Relaxed surfaces of CsPaO3 (Pm-3m)

Miller indices refer to the conventional cell with roughly a = 4.5 Å. A slab's termination, or an adsorbate's site, needn't be the most stable one. Unless it was free, the lattice is the bulk crystal's, which may come from another functional.

A (310) slab (16 Cs, 48 O and 16 Pa atoms), relaxed in r2SCAN:
80
Lattice="8.8596 0 0 0 14.0083 0 0 0 27.5866" pbc="T T F"
O 2.215 4.374 8.034
O 2.215 11.819 8.514
O 4.635 2.71 8.696
O 8.654 2.71 8.696
Cs 0.101 9.654 8.708
Cs 4.328 9.654 8.708
Pa 6.645 2.585 8.949
Pa 2.215 2.69 8.856
O 6.645 0.601 9.468
O 2.215 0.813 9.507
O 6.645 7.765 9.76
O 2.215 7.895 9.801
Cs 0.079 5.76 9.926
Cs 4.351 5.76 9.926
O 4.581 12.543 10.281
O 8.708 12.543 10.281
Pa 2.215 12.559 10.281
Pa 6.645 12.588 10.454
O 6.645 3.466 10.817
O 6.645 10.525 10.762
O 2.215 3.457 10.887
O 2.215 10.55 11.078
Pa 6.645 8.386 11.639
Cs 0.016 1.361 11.707
Cs 4.414 1.361 11.707
Pa 2.215 8.427 11.719
O 4.435 8.408 11.665
O 8.854 8.408 11.665
O 2.215 6.166 12.33
O 2.215 13.32 12.334
O 6.645 6.147 12.372
O 6.645 13.336 12.485
Pa 2.215 4.185 12.992
O 4.441 4.161 13.017
O 8.848 4.161 13.017
Pa 6.645 4.203 13.069
Cs 0.013 11.19 13.141
Cs 4.417 11.19 13.141
O 6.645 9.125 13.713
O 2.215 2.068 13.802
O 6.645 2.135 13.784
O 2.215 9.086 13.874
Cs 4.442 7.021 14.445
Cs 8.847 7.021 14.445
Pa 2.215 -0.001 14.518
O 0.012 0.042 14.57
O 4.418 0.042 14.57
Pa 6.645 0.017 14.595
O 2.215 4.874 15.102
O 2.215 12.064 15.215
O 6.645 4.89 15.252
O 6.645 12.045 15.257
Cs 4.446 2.841 15.88
Cs 8.844 2.841 15.88
O 0.005 9.802 15.922
Pa 2.215 9.825 15.947
O 4.425 9.802 15.922
Pa 6.645 9.784 15.867
O 6.645 7.66 16.509
O 6.645 0.745 16.7
O 2.215 0.737 16.77
O 2.215 7.686 16.825
Pa 2.215 5.623 17.133
O 0.152 5.667 17.305
O 4.278 5.667 17.305
Pa 6.645 5.652 17.306
Cs 4.509 12.451 17.66
Cs 8.781 12.451 17.66
O 6.645 10.316 17.785
O 2.215 10.446 17.827
O 6.645 3.389 18.079
O 2.215 3.601 18.118
Pa 2.215 1.617 18.638
Pa 6.645 1.513 18.731
O 0.206 1.492 18.891
O 4.224 1.492 18.891
Cs 4.531 8.556 18.879
Cs 8.758 8.556 18.879
O 6.645 6.392 19.073
O 6.645 13.837 19.553

A (110) slab (5 Cs, 15 O and 5 Pa atoms), relaxed in r2SCAN:
25
Lattice="4.4298 0 0 0 6.2647 0 0 0 32.0417" pbc="T T F"
O 2.215 1.364 8.451
Cs 0 3.088 9.263
O 0 6.155 9.736
Pa 2.215 0.059 9.848
O 2.215 4.683 11.236
O 2.215 1.632 11.385
Cs 0 0.03 12.894
O 0 3.17 12.866
Pa 2.215 3.171 12.883
O 2.215 4.747 14.436
O 2.215 1.596 14.463
O 0 0.037 16.021
Pa 2.215 0.044 16.021
Cs 0 3.173 16.021
O 2.215 1.596 17.578
O 2.215 4.747 17.605
Cs 0 0.03 19.147
O 0 3.17 19.175
Pa 2.215 3.171 19.158
O 2.215 1.632 20.656
O 2.215 4.683 20.806
Pa 2.215 0.059 22.194
O 0 6.155 22.306
Cs 0 3.088 22.778
O 2.215 1.364 23.591

A (100) slab (8 Cs, 24 O and 8 Pa atoms), relaxed in r2SCAN:
40
Lattice="6.2647 0 0 0 6.2647 0 0 0 34.0992" pbc="T T F"
Cs 0 0 8.02
O 3.132 0 8.398
Pa 3.132 0 10.31
O 1.457 1.613 10.305
O 4.808 1.613 10.305
O 1.457 4.652 10.305
O 4.808 4.652 10.305
Pa 0 3.132 10.514
O 3.132 0 12.521
Cs 0 0 12.589
Cs 3.132 3.132 12.552
O 0 3.132 12.724
Pa 3.132 0 14.792
O 1.582 1.554 14.823
O 4.683 1.554 14.823
O 1.582 4.71 14.823
O 4.683 4.71 14.823
Pa 0 3.132 14.876
Cs 0 0 17.05
O 3.132 0 17.046
Cs 3.132 3.132 17.049
O 0 3.132 17.053
Pa 3.132 0 19.224
O 1.55 1.578 19.276
O 4.714 1.578 19.276
Pa 0 3.132 19.307
O 1.55 4.687 19.276
O 4.714 4.687 19.276
O 3.132 0 21.375
Cs 0 0 21.547
Cs 3.132 3.132 21.51
O 0 3.132 21.578
Pa 3.132 0 23.585
O 1.676 1.519 23.794
O 4.589 1.519 23.794
Pa 0 3.132 23.789
O 1.676 4.745 23.794
O 4.589 4.745 23.794
O 0 3.132 25.702
Cs 3.132 3.132 26.08
